Relaxed structures from a DFT study of the coincidence interface of Si-terminated CoSi2(111) with Si-terminated 3C-SiC(111)

They can include metastable forms and reference structures, such as a clean host or a free molecule. Learned potentials proposed many of the starting structures, and made any amorphous part.

A slab (C52Co27Si106), relaxed in r2SCAN with the first 26 atoms held:
185
Lattice="11.2757 0 0 -5.6379 9.765 0 0 0 30.3442" pbc="T T F"
Si 0.002 0.003 23.715
Si 3.038 0.754 23.715
Si 6.074 1.505 23.715
Si 9.11 2.256 23.715
Si 0.87 3.008 23.715
Si 3.906 3.759 23.715
Si 6.941 4.51 23.715
Si -1.299 5.261 23.715
Si 1.737 6.012 23.715
Si 4.773 6.763 23.715
Si -3.467 7.515 23.715
Si -0.431 8.266 23.715
Si 2.605 9.017 23.715
C 9.543 0.504 24.344
C 1.304 1.255 24.344
C 4.339 2.006 24.344
C 7.375 2.757 24.344
C -0.865 3.508 24.344
C 2.171 4.26 24.344
C 5.207 5.011 24.344
C -3.033 5.762 24.344
C 0.002 6.513 24.344
C 3.038 7.264 24.344
C 6.074 8.015 24.344
C -2.166 8.767 24.344
C 0.87 9.518 24.344
Si -1.153 2.498 6.48
Si 2.605 2.507 6.495
Si 6.356 2.515 6.478
Si -3.033 5.762 6.486
Si 0.722 5.752 6.478
Si 4.476 5.765 6.48
Si -4.902 9.019 6.478
Si -1.147 9.022 6.48
Si 2.605 9.017 6.461
Co 8.235 1.418 7.139
Co 0.733 7.928 7.139
Co 4.484 7.94 7.139
Co 0.724 1.421 7.167
Co 4.486 1.421 7.167
Co -1.165 4.661 7.157
Co 2.604 4.679 7.167
Co 6.355 4.695 7.157
Co -3.014 7.93 7.157
Si 2.605 0.337 7.965
Si 6.36 0.33 7.968
Si 10.117 0.343 7.968
Si 0.725 3.592 7.965
Si 4.484 3.592 7.965
Si 8.224 3.584 7.954
Si -1.138 6.835 7.954
Si 2.612 6.848 7.968
Si 6.366 6.866 7.954
Si 0.712 1.429 9.448
Si 4.484 1.407 9.448
Si 8.219 1.406 9.418
Si -1.178 4.641 9.429
Si 2.617 4.685 9.448
Si 6.344 4.716 9.429
Si -2.99 7.929 9.429
Si 0.751 7.92 9.418
Si 4.482 7.96 9.418
Co 2.591 0.32 10.272
Co 6.363 0.303 10.278
Co 10.093 0.354 10.278
Co 0.717 3.612 10.272
Co 4.506 3.589 10.272
Co 8.177 3.564 10.264
Co -1.097 6.804 10.264
Co 2.634 6.863 10.278
Co 6.372 6.917 10.264
Si -3.033 5.762 10.915
Si -1.176 2.532 11.037
Si 2.605 2.507 11.029
Si 4.516 5.768 11.037
Si -1.164 8.986 11.037
Si 6.321 2.446 11.118
Si 0.799 5.756 11.118
Si 2.605 9.017 11.124
Si -4.944 9.083 11.118
Si 2.574 0.308 12.546
Si 8.108 3.533 12.542
Si 0.715 3.633 12.546
Si 4.524 3.58 12.546
Si -1.036 6.76 12.542
Si 6.38 6.993 12.542
Si 6.339 0.248 12.552
Si 10.057 0.402 12.552
Si 2.694 6.87 12.552
Co -3.033 5.762 13.113
Co 2.605 2.507 13.292
Co -1.266 2.581 13.313
Co 4.604 5.822 13.313
Co -1.162 8.882 13.313
Co 6.205 2.301 13.553
Co 0.983 5.728 13.553
Co 2.605 9.017 13.562
Co -5.012 9.257 13.553
Si 6.435 4.6 13.928
Si -1.123 4.777 13.928
Si -3.136 7.908 13.928
Si 4.28 1.224 14.046
Si 8.212 1.453 13.971
Si 0.656 1.697 14.046
Si 2.878 4.599 14.046
Si 0.713 7.89 13.971
Si 4.526 7.942 13.971
Si 2.605 9.017 15.984
Si 6.086 1.627 16.053
Si 1.626 5.962 16.053
Si -5.536 9.697 16.053
Si 3.135 0.799 16.215
Si 9.13 2.227 16.152
Si 0.86 2.902 16.215
Si 3.819 3.82 16.215
Si 6.916 4.54 16.218
Si -1.312 5.224 16.218
Si 4.738 6.76 16.152
Si -3.428 7.521 16.218
Si -0.416 8.298 16.152
C 9.602 0.46 16.698
C 2.971 7.236 16.698
C 0.879 9.59 16.698
C 1.369 1.189 16.822
C 4.363 2.096 16.822
C 7.401 2.794 16.788
C -0.861 3.464 16.805
C 2.081 4.235 16.822
C 5.166 5.03 16.805
C -3.033 5.762 16.811
C -0.043 6.517 16.788
C 6.093 7.974 16.788
C -2.129 8.792 16.805
Si 9.566 0.48 18.619
Si 3.006 7.256 18.619
Si 0.879 9.55 18.619
Si 1.326 1.226 18.7
Si 4.353 2.04 18.7
Si 7.386 2.767 18.68
Si -0.865 3.487 18.699
Si 2.135 4.254 18.7
Si 5.188 5.021 18.699
Si -3.033 5.762 18.705
Si -0.011 6.518 18.68
Si 6.077 8.001 18.68
Si -2.148 8.777 18.699
C 4.789 0.275 19.282
C 7.831 1.006 19.255
C -0.42 1.731 19.282
C 2.605 2.507 19.304
C 5.653 3.276 19.307
C 8.682 4.009 19.305
C 0.414 4.762 19.307
C 3.445 5.514 19.282
C 6.504 6.258 19.305
C -1.735 7.019 19.305
C 1.291 7.783 19.255
C 4.33 8.496 19.255
C -3.891 9.248 19.307
Si 4.783 0.26 21.186
Si 7.818 1.002 21.17
Si -0.43 1.743 21.186
Si 2.605 2.507 21.2
Si 5.646 3.264 21.201
Si 8.678 4.008 21.201
Si 0.428 4.762 21.201
Si 3.461 5.517 21.186
Si 6.505 6.262 21.201
Si -1.732 7.017 21.201
Si 1.301 7.774 21.17
Si 4.332 8.509 21.17
Si -3.898 9.259 21.201
C 3.043 0.753 21.785
C 6.085 1.508 21.78
C 9.114 2.252 21.781
C 0.866 3.004 21.785
C 3.905 3.764 21.785
C 6.945 4.512 21.795
C -1.302 5.263 21.795
C 1.729 6.02 21.78
C 4.767 6.762 21.781
C -3.467 7.511 21.795
C -0.429 8.271 21.781
C 2.605 9.017 21.774
C 5.638 9.757 21.78

A slab (C52Co27Si106), relaxed in r2SCAN with the first 26 atoms held:
185
Lattice="11.2757 0 0 -5.6379 9.765 0 0 0 30.3442" pbc="T T F"
Si 0 0.002 23.715
Si 3.035 0.753 23.715
Si 6.071 1.504 23.715
Si 9.107 2.256 23.715
Si 0.867 3.007 23.715
Si 3.903 3.758 23.715
Si 6.938 4.509 23.715
Si -1.301 5.26 23.715
Si 1.734 6.011 23.715
Si 4.77 6.763 23.715
Si -3.47 7.514 23.715
Si -0.434 8.265 23.715
Si 2.602 9.016 23.715
C 4.77 0.253 24.344
C 7.806 1.004 24.344
C -0.434 1.755 24.344
C 2.602 2.506 24.344
C 5.637 3.257 24.344
C 8.673 4.008 24.344
C 0.433 4.759 24.344
C 3.469 5.511 24.344
C 6.505 6.262 24.344
C -1.735 7.013 24.344
C 1.301 7.764 24.344
C 4.336 8.515 24.344
C -3.904 9.266 24.344
Si -1.094 2.483 6.512
Si 2.66 2.487 6.517
Si 6.429 2.491 6.479
Si 0.775 5.744 6.498
Si -2.938 5.763 6.52
Si 4.539 5.762 6.478
Si -4.845 9.008 6.508
Si -1.081 8.988 6.493
Si 2.665 9.002 6.474
Co 6.439 4.687 7.139
Co 0.78 1.405 7.203
Co 4.551 1.391 7.17
Co 8.296 1.403 7.158
Co -1.086 4.644 7.212
Co 2.663 4.669 7.168
Co -2.956 7.931 7.206
Co 0.792 7.909 7.151
Co 4.547 7.927 7.156
Si 4.564 3.584 7.893
Si 2.664 0.326 7.979
Si 6.434 0.304 7.969
Si 10.167 0.321 7.985
Si 0.794 3.577 7.983
Si 8.295 3.567 7.969
Si -1.078 6.826 7.986
Si 2.671 6.843 7.964
Si 6.425 6.853 7.965
Si 4.599 1.351 9.426
Si 8.276 1.386 9.438
Si 2.692 4.721 9.425
Si 6.453 4.718 9.407
Si 0.8 7.9 9.431
Si 4.532 7.938 9.437
Si 0.73 1.388 9.465
Si -1.101 4.634 9.482
Si -2.946 7.92 9.475
Co 4.639 3.58 10.194
Co 2.637 0.322 10.341
Co 6.424 0.27 10.302
Co 10.139 0.33 10.314
Co 8.255 3.549 10.284
Co 0.805 3.579 10.341
Co -1.055 6.807 10.3
Co 2.68 6.847 10.292
Co 6.419 6.886 10.281
Si 2.756 2.534 10.604
Si -2.979 5.746 10.933
Si 4.567 5.731 11.014
Si 6.405 2.416 11.106
Si -1.128 2.508 11.073
Si 0.83 5.76 11.131
Si -4.919 9.027 11.125
Si -1.11 8.969 11.091
Si 2.657 8.989 11.16
Si 4.579 3.489 12.495
Si 2.562 0.162 12.616
Si 6.383 0.207 12.566
Si 10.09 0.383 12.584
Si 8.176 3.492 12.561
Si 0.671 3.687 12.617
Si -1.024 6.792 12.579
Si 2.714 6.84 12.562
Si 6.356 6.906 12.565
Co 2.543 2.42 12.728
Co -3.017 5.728 13.141
Co 4.562 5.665 13.289
Co -1.205 2.559 13.384
Co -1.143 8.919 13.418
Co 6.226 2.228 13.585
Co 1.002 5.75 13.602
Co 2.645 8.987 13.587
Co -5.045 9.169 13.598
Si 6.446 4.559 13.883
Si -1.128 4.767 13.926
Si -3.101 7.842 13.924
Si 4.143 1.393 14.025
Si 8.256 1.424 14.016
Si 0.812 1.648 14.035
Si 2.79 4.347 13.983
Si 4.521 7.802 14.011
Si 0.744 7.898 14.024
Si 1.64 5.97 16.044
Si 2.609 9.014 16.027
Si 6.085 1.599 16.051
Si -5.559 9.706 16.069
Si 3.136 0.833 16.202
Si 9.137 2.226 16.173
Si 0.88 2.872 16.197
Si 3.789 3.802 16.184
Si 6.887 4.533 16.189
Si -1.301 5.206 16.206
Si 4.728 6.768 16.187
Si -3.426 7.54 16.205
Si -0.433 8.31 16.162
C 4.838 0.288 16.795
C 7.79 0.996 16.757
C -0.443 1.677 16.804
C 5.573 3.299 16.771
C 8.635 3.983 16.76
C 0.427 4.676 16.775
C 3.406 5.551 16.779
C 6.497 6.302 16.759
C -1.696 6.996 16.766
C 1.31 7.754 16.751
C 4.338 8.539 16.774
C -3.829 9.3 16.779
C 2.6 2.508 16.879
Si 4.801 0.263 18.683
Si 7.796 0.995 18.661
Si -0.443 1.723 18.69
Si 2.601 2.507 18.734
Si 5.611 3.267 18.671
Si 8.655 3.992 18.67
Si 0.437 4.73 18.674
Si 3.443 5.531 18.675
Si 6.498 6.281 18.67
Si -1.713 7.007 18.673
Si 1.31 7.76 18.656
Si 4.333 8.532 18.668
Si -3.88 9.284 18.678
C 9.525 0.5 19.301
C 1.298 1.251 19.313
C 4.34 2.005 19.311
C 7.352 2.751 19.275
C -0.879 3.49 19.279
C 2.166 4.263 19.311
C 5.191 5.027 19.275
C -3.037 5.761 19.267
C 0.013 6.498 19.275
C 3.036 7.276 19.29
C 6.077 8.032 19.277
C -2.147 8.766 19.28
C 0.878 9.507 19.293
Si 9.533 0.501 21.196
Si 1.298 1.251 21.205
Si 4.341 2.004 21.203
Si 7.365 2.755 21.183
Si -0.874 3.503 21.186
Si 2.167 4.263 21.203
Si 5.2 5.017 21.183
Si -3.037 5.761 21.18
Si 0.005 6.507 21.183
Si 3.035 7.269 21.19
Si 6.073 8.02 21.185
Si -2.161 8.764 21.186
Si 0.872 9.512 21.192
C 11.271 0.002 21.789
C 3.037 0.75 21.788
C 6.074 1.5 21.788
C 9.1 2.256 21.783
C 0.863 3.007 21.787
C 3.904 3.761 21.787
C 6.936 4.51 21.775
C -1.302 5.259 21.776
C 1.736 6.015 21.788
C 4.772 6.768 21.78
C -3.468 7.514 21.776
C -0.43 8.26 21.781
C 2.601 9.015 21.793

A periodic cell (C52Co36Si124), relaxed in r2SCAN with the first 53 atoms held:
212
Lattice="11.2757 0 0 -5.6379 9.765 0 0 0 22.6216" pbc="T T T"
Si 5.642 3.255 0.7
Si 0.004 0 0.804
Si 2.079 3.745 0.821
Si -3.429 6.095 0.821
Si 1.36 9.69 0.821
Si -1.45 3.329 0.873
Si 3.485 6.842 0.873
Si -2.024 9.359 0.873
Si 0.004 6.51 1.052
Co 3.724 2.077 1.325
Co 7.621 2.183 1.325
Co 5.58 5.505 1.325
Co 0.56 2.131 1.369
Co -4.067 8.218 1.369
Co 3.518 9.182 1.369
Co -1.726 5.23 1.992
Co 1.977 5.652 1.992
Co -0.24 8.648 1.992
Si 2.005 0.775 2.29
Si 5.624 1.184 2.306
Si 9.608 1.346 2.29
Si 0.259 4.25 2.328
Si 3.856 4.306 2.306
Si 7.444 4.276 2.306
Si -2.081 7.419 2.328
Si 5.312 7.645 2.29
Si 1.833 7.861 2.328
Si 0.004 0 20.972
Si 2.999 0.852 21.147
Si 6.061 1.487 21.089
Si 9.044 2.168 21.147
Si 0.768 2.977 21.094
Si 3.901 3.775 21.089
Si 6.963 4.503 21.089
Si -1.332 5.278 21.107
Si 1.738 5.969 21.107
Si 4.881 6.745 21.147
Si -3.438 7.614 21.094
Si -0.395 8.283 21.107
Si 2.681 8.939 21.094
C 2.13 4.197 21.638
C -3.062 5.825 21.638
C 0.944 9.508 21.638
C 9.593 0.386 21.709
C 1.181 1.268 21.709
C -0.994 3.494 21.668
C 0.004 6.51 21.748
C 3.115 7.154 21.668
C 6.151 8.111 21.709
C -2.11 8.882 21.668
C 4.352 2.074 21.773
C 7.309 2.728 21.773
C 5.264 4.963 21.773
Si 0.162 2.139 3.765
Si 3.749 2.142 3.752
Si 7.552 2.172 3.752
Si 5.624 5.451 3.752
Si -3.861 8.558 3.765
Si 3.709 8.833 3.765
Si 1.872 5.363 4.136
Si -1.923 5.466 4.136
Si 0.063 8.701 4.136
Co 1.935 0.964 4.556
Co 5.67 1.125 4.58
Co 9.479 1.191 4.556
Co -0.039 4.3 4.601
Co 3.783 4.295 4.58
Co 7.472 4.345 4.58
Co 1.938 7.578 4.601
Co 5.51 7.61 4.556
Co -1.889 7.651 4.601
Si 0.004 0 5.446
Si 7.593 0.061 5.407
Si 1.9 3.162 5.407
Si 5.642 3.255 5.404
Si 7.431 6.542 5.407
Si 3.794 0.03 5.471
Si 9.359 3.268 5.471
Si 0.004 6.51 5.462
Si 3.772 6.468 5.471
Si 1.872 1.049 6.911
Si 5.634 1.075 6.913
Si 9.437 1.094 6.911
Si 0.013 4.333 6.92
Si 7.534 4.339 6.913
Si 3.757 4.352 6.913
Si -1.886 7.59 6.92
Si 1.884 7.607 6.92
Si 5.615 7.622 6.911
Co -1.838 3.262 7.741
Co 1.878 3.252 7.694
Co 5.642 3.255 7.667
Co -3.755 6.516 7.694
Co 0.004 6.51 7.714
Co 3.737 6.54 7.741
Co -1.889 9.729 7.741
Co 1.888 9.762 7.694
Co 0.004 0 7.804
Si 3.769 2.156 8.389
Si 7.529 2.183 8.389
Si 5.626 5.426 8.389
Si -1.87 5.424 8.51
Si 1.881 5.43 8.51
Si 0.001 8.676 8.51
Si 0.036 2.165 8.566
Si -3.776 8.655 8.566
Si 3.751 8.71 8.566
Si 5.642 3.255 9.942
Si 7.456 0.009 9.976
Si -1.786 3.251 10.007
Si 1.923 3.306 9.976
Si 7.545 6.449 9.976
Si 0.004 6.51 9.969
Si 3.721 6.589 10.007
Si -1.923 9.69 10.007
Si 0.004 0 10.118
Co 3.757 2.13 10.604
Co 7.558 2.185 10.604
Co 5.61 5.45 10.604
Co -1.793 5.38 10.924
Co 1.881 5.519 10.924
Co -0.077 8.632 10.924
Co 0.187 2.183 11.027
Co -3.835 8.515 11.027
Co 3.659 8.832 11.027
Si 5.675 1.129 11.305
Si 3.784 4.289 11.305
Si 7.466 4.347 11.305
Si 2.037 0.97 11.437
Si 9.423 1.276 11.437
Si 0.083 4.351 11.352
Si -1.906 7.521 11.352
Si 5.465 7.519 11.437
Si 1.834 7.659 11.352
Si -1.359 5.292 13.416
Si 1.74 5.939 13.416
Si -0.37 8.299 13.416
Si 0.767 2.948 13.483
Si -3.463 7.63 13.483
Si 2.707 8.952 13.483
Si 3.011 0.801 13.611
Si 6.065 1.492 13.6
Si 9.082 2.204 13.611
Si 3.903 3.769 13.6
Si 6.956 4.504 13.6
Si 4.831 6.76 13.611
Si 0.004 0 13.773
C 2.126 4.202 14.137
C -3.057 5.826 14.137
C 0.004 6.51 14.068
C 0.941 9.503 14.137
C 4.332 2.022 14.213
C 7.364 2.738 14.213
C -0.928 3.515 14.153
C 5.228 5.005 14.213
C 3.063 7.201 14.153
C -2.124 8.815 14.153
C 9.554 0.469 14.257
C 1.272 1.259 14.257
C 6.098 8.037 14.257
Si -0.889 3.519 16.05
Si 2.147 4.248 16.049
Si -3.027 5.785 16.049
Si 0.004 6.51 15.989
Si 3.04 7.232 16.05
Si -2.14 8.779 16.05
Si 0.891 9.497 16.049
Si 9.538 0.482 16.135
Si 1.291 1.267 16.135
Si 4.335 2.011 16.1
Si 7.372 2.745 16.1
Si 5.218 5.008 16.1
Si 6.095 8.016 16.135
C 4.787 0.254 16.689
C 7.802 0.986 16.711
C -0.456 1.767 16.699
C 2.596 2.518 16.711
C 5.642 3.255 16.712
C 8.668 4.016 16.689
C 0.42 4.765 16.658
C 3.47 5.495 16.689
C 6.527 6.261 16.711
C -1.716 7.022 16.658
C 1.307 7.743 16.658
C 4.341 8.484 16.699
C -3.874 9.279 16.699
Si 4.765 0.254 18.594
Si 7.798 0.968 18.601
Si -0.46 1.762 18.579
Si 2.583 2.531 18.601
Si 5.642 3.255 18.594
Si 8.679 3.997 18.594
Si 0.421 4.765 18.565
Si 3.481 5.515 18.594
Si 6.544 6.266 18.601
Si -1.716 7.021 18.565
Si 1.306 7.744 18.565
Si 4.347 8.483 18.579
Si -3.877 9.285 18.579
C 0.004 0 19.12
C 3.026 0.797 19.227
C 6.059 1.499 19.207
C 9.078 2.219 19.227
C 0.827 3.014 19.193
C 3.912 3.772 19.207
C 6.954 4.494 19.207
C -1.303 5.269 19.202
C 1.732 5.999 19.202
C 4.821 6.75 19.227
C -3.436 7.545 19.193
C -0.418 8.262 19.202
C 2.62 8.971 19.193

A slab (C52Co36Si124), relaxed in r2SCAN with the first 53 atoms held:
212
Lattice="11.2757 0 0 -5.6379 9.765 0 0 0 33.6427" pbc="T T F"
Si 0.004 0 14.056
Si 2.999 0.852 14.231
Si 6.062 1.487 14.173
Si 9.044 2.169 14.231
Si 0.769 2.977 14.178
Si 3.901 3.776 14.173
Si 6.963 4.503 14.173
Si -1.332 5.279 14.191
Si 1.738 5.97 14.191
Si 4.882 6.745 14.231
Si -3.438 7.615 14.178
Si -0.395 8.283 14.191
Si 2.681 8.939 14.178
C 2.13 4.197 14.722
C -3.062 5.826 14.722
C 0.944 9.508 14.722
C 9.593 0.386 14.793
C 1.181 1.268 14.793
C -0.994 3.494 14.752
C 0.004 6.51 14.832
C 3.115 7.154 14.752
C 6.151 8.112 14.793
C -2.11 8.883 14.752
C 4.352 2.074 14.857
C 7.309 2.729 14.857
C 5.264 4.963 14.857
Si 5.642 3.255 16.405
Si 0.004 0 16.509
Si 2.08 3.745 16.526
Si -3.429 6.095 16.526
Si 1.361 9.69 16.526
Si -1.45 3.329 16.579
Si 3.486 6.842 16.579
Si -2.024 9.36 16.579
Si 0.004 6.51 16.757
Co 3.724 2.077 17.031
Co 7.621 2.184 17.031
Co 5.58 5.506 17.031
Co 0.56 2.131 17.074
Co -4.067 8.218 17.074
Co 3.518 9.182 17.074
Co -1.726 5.23 17.697
Co 1.977 5.653 17.697
Co -0.24 8.648 17.697
Si 2.005 0.775 17.996
Si 5.624 1.184 18.012
Si 9.608 1.346 17.996
Si 0.259 4.25 18.033
Si 3.857 4.306 18.012
Si 7.444 4.276 18.012
Si -2.081 7.419 18.033
Si 5.312 7.645 17.996
Si 1.834 7.861 18.033
Si 2.584 8.977 6.348
Si 3.004 0.751 6.441
Si 6.954 4.548 6.36
Si 0.902 3.018 6.459
Si 1.743 6.002 6.458
Si -3.467 7.501 6.461
Si 6.069 1.502 6.946
Si 9.108 2.256 6.946
Si -0.001 0.015 6.995
Si 3.898 3.781 7.006
Si -1.329 5.275 6.989
Si 4.74 6.771 6.992
Si -0.463 8.268 6.987
C 9.525 0.492 7.203
C 1.292 1.257 7.216
C 4.328 2.015 7.216
C 7.371 2.76 7.209
C -0.858 3.52 7.198
C 2.173 4.259 7.235
C 5.222 5.023 7.227
C -3.046 5.767 7.236
C 0.006 6.508 7.209
C 3.019 7.261 7.216
C 6.069 8.012 7.211
C -2.184 8.772 7.202
C 0.859 9.505 7.217
Si 1.297 1.258 9.131
Si -3.022 5.76 9.146
Si 3.039 7.254 9.133
Si -2.162 8.762 9.13
Si 9.535 0.491 9.163
Si 4.328 2.001 9.179
Si 7.378 2.756 9.169
Si -0.865 3.505 9.166
Si 2.181 4.264 9.151
Si 5.213 5.016 9.185
Si 0.001 6.51 9.17
Si 6.086 8.017 9.171
Si 0.862 9.511 9.169
C -3.886 9.272 9.743
C 4.76 0.254 9.779
C 7.801 0.987 9.77
C -0.441 1.759 9.755
C 2.592 2.507 9.765
C 5.645 3.259 9.77
C 8.676 4.002 9.78
C 0.441 4.758 9.756
C 3.474 5.518 9.789
C 6.526 6.263 9.766
C -1.73 7.015 9.773
C 1.308 7.755 9.755
C 4.338 8.504 9.757
Si -0.453 1.756 11.65
Si -3.883 9.284 11.646
Si 4.752 0.257 11.687
Si 7.801 0.97 11.68
Si 2.581 2.522 11.675
Si 5.643 3.258 11.674
Si 8.68 3.989 11.687
Si 0.429 4.759 11.671
Si 3.485 5.524 11.686
Si 6.543 6.268 11.68
Si -1.724 7.022 11.668
Si 1.311 7.75 11.67
Si 4.349 8.494 11.651
C 0.006 0.001 12.194
C 3.018 0.793 12.302
C 6.059 1.5 12.278
C 9.084 2.214 12.301
C 0.83 3.008 12.269
C 3.91 3.77 12.277
C 6.953 4.497 12.281
C -1.301 5.265 12.284
C 1.733 6.002 12.287
C 4.823 6.758 12.3
C -3.443 7.547 12.27
C -0.419 8.264 12.284
C 2.623 8.977 12.271
Si 0.164 2.141 19.476
Si 3.757 2.139 19.46
Si 7.551 2.181 19.46
Si 5.618 5.446 19.46
Si -3.86 8.556 19.476
Si 3.708 8.833 19.476
Si 1.873 5.36 19.845
Si -1.925 5.466 19.846
Si 0.065 8.702 19.845
Co 1.945 0.96 20.247
Co 9.478 1.2 20.247
Co 5.503 7.604 20.247
Co 5.682 1.136 20.289
Co -0.041 4.296 20.315
Co 3.788 4.279 20.289
Co 7.457 4.349 20.289
Co 1.944 7.577 20.314
Co -1.89 7.656 20.314
Si 0.004 0 21.096
Si 7.596 0.062 21.109
Si 1.9 3.159 21.109
Si 5.642 3.255 21.15
Si 7.43 6.544 21.109
Si 3.812 0.042 21.17
Si 9.339 3.277 21.171
Si 3.775 6.446 21.171
Si 0.004 6.51 21.171
Si 1.891 1.054 22.599
Si 5.653 1.094 22.634
Si 9.424 1.107 22.599
Si -0.004 4.33 22.646
Si 3.765 4.325 22.634
Si 7.508 4.345 22.634
Si -1.88 7.607 22.646
Si 1.896 7.593 22.646
Si 5.611 7.604 22.599
Co 0.004 0 23.395
Co 3.779 0.005 23.431
Co 7.546 0.005 23.383
Co 1.876 3.231 23.384
Co 5.642 3.255 23.429
Co 9.388 3.266 23.431
Co 0.004 6.51 23.418
Co 3.759 6.493 23.431
Co 7.504 6.528 23.383
Si -0.005 2.168 24.225
Si 3.759 2.168 24.232
Si 7.525 2.167 24.232
Si -1.884 5.44 24.234
Si 1.875 5.409 24.234
Si 5.643 5.429 24.232
Si -3.752 8.689 24.225
Si 0.022 8.68 24.234
Si 3.769 8.673 24.225
Si 0.004 0 25.707
Si 1.879 3.249 25.702
Si -1.876 3.26 25.728
Si 5.642 3.255 25.736
Si -3.757 6.516 25.702
Si 0.004 6.51 25.718
Si 3.759 6.507 25.728
Si -1.87 9.763 25.728
Si 1.89 9.764 25.702
Co 0.006 2.168 26.507
Co 3.758 2.176 26.511
Co 7.519 2.163 26.511
Co -1.884 5.435 26.519
Co 1.879 5.412 26.52
Co 5.649 5.426 26.511
Co -3.757 8.68 26.507
Co 0.017 8.683 26.52
Co 3.764 8.682 26.507
Si 1.884 1.082 27.177
Si 5.636 1.084 27.186
Si 9.403 1.087 27.177
Si -0.007 4.339 27.187
Si 3.765 4.345 27.186
Si 7.525 4.335 27.186
Si -1.87 7.605 27.187
Si 1.89 7.586 27.187
Si 5.639 7.596 27.177
